Relaxed crystal structures

WSb2O6 (Cmce), no spin, relaxed in r2SCAN:
{"group": "Cmce", "cell": {"a": 5.482, "b": 18.556, "c": 5.057}, "sites": [["W", "4a", 0, 0, 0], ["Sb", "8f", 0, 0.3335, 0.0553], ["O", "8e", 0.25, 0.0264, 0.25], ["O", "8f", 0, 0.0943, 0.8616], ["O", "8e", 0.25, 0.2787, 0.25]]}

WSb2O6 (Pmn21), relaxed in r2SCAN:
{"group": "Pmn2_1", "cell": {"a": 16.287, "b": 3.938, "c": 4.034}, "sites": [["W", "2a", 0, 0.257, 0.028], ["Sb", "4b", 0.1739, 0.846, 0.6496], ["O", "4b", 0.1121, 0.188, 0.9447], ["O", "2a", 0, 0.7082, 0.978], ["O", "2a", 0, 0.2197, 0.464], ["O", "4b", 0.2489, 0.2289, 0.5233]]}

WSb2O6 (Aea2), no spin, relaxed in r2SCAN:
{"group": "Aea2", "cell": {"a": 5.105, "b": 18.234, "c": 5.513}, "sites": [["W", "4a", 0, 0, 0.035], ["Sb", "8b", 0.5586, 0.1672, 0.069], ["O", "8b", 0.8561, 0.0938, 0.9755], ["O", "8b", 0.2471, 0.0292, 0.2451], ["O", "8b", 0.8227, 0.2196, 0.2672]]}

Sb2O3 (Iba2), no spin, relaxed in r2SCAN:
{"group": "Iba2", "cell": {"a": 5.212, "b": 12.567, "c": 5.316}, "sites": [["Sb", "8c", 0.1955, 0.1222, 0.178], ["O", "4a", 0, 0, 0.0193], ["O", "8c", 0.1027, 0.19, 0.8479]]}

MoSb2O6 (Aea2), no spin, relaxed in r2SCAN:
{"group": "Aea2", "cell": {"a": 5.196, "b": 17.933, "c": 5.554}, "sites": [["Mo", "4a", 0, 0, 0.048], ["Sb", "8b", 0.5629, 0.167, 0.0672], ["O", "8b", 0.8565, 0.0933, 0.9677], ["O", "8b", 0.2401, 0.031, 0.2454], ["O", "8b", 0.8211, 0.2206, 0.2658]]}

ScSbO3 (Pna21), relaxed in r2SCAN:
{"group": "Pna2_1", "cell": {"a": 5.782, "b": 5.359, "c": 8.547}, "sites": [["Sb", "4a", 0.0674, 1.0116, 0.31], ["Sc", "4a", -0.0151, 0.4944, 0.027], ["O", "4a", 0.4697, 0.1217, 0.2587], ["O", "4a", 0.3155, 0.6637, 0.0081], ["O", "4a", 0.3187, 0.6811, 0.4506]]}

MoSb2O6 (Aea2), relaxed in r2SCAN:
{"group": "Aea2", "cell": {"a": 5.195, "b": 17.937, "c": 5.554}, "sites": [["Mo", "4a", 0, 0, 0.048], ["Sb", "8b", 0.5629, 0.167, 0.0673], ["O", "8b", 0.8565, 0.0933, 0.9678], ["O", "8b", 0.2402, 0.031, 0.2454], ["O", "8b", 0.8212, 0.2206, 0.2659]]}

GeSb2O5 (Cmc21), relaxed in r2SCANh:
{"group": "Cmc2_1", "cell": {"a": 16.696, "b": 5.087, "c": 5.413}, "sites": [["Sb", "8b", 0.1616, 0.1937, 0.368], ["Ge", "4a", 0, 0.2975, 0.809], ["O", "8b", 0.0859, 0.1154, 0.7517], ["O", "8b", 0.2798, 0.4299, 0.5629], ["O", "4a", 0, 0.5711, 0.6082]]}

Sb2O3 (Iba2), relaxed in LDA:
{"group": "Iba2", "cell": {"a": 4.947, "b": 11.998, "c": 5.15}, "sites": [["Sb", "8c", 0.2134, 0.1235, 0], ["O", "4a", 0, 0, 0.1886], ["O", "8c", 0.1158, 0.1951, 0.3476]]}
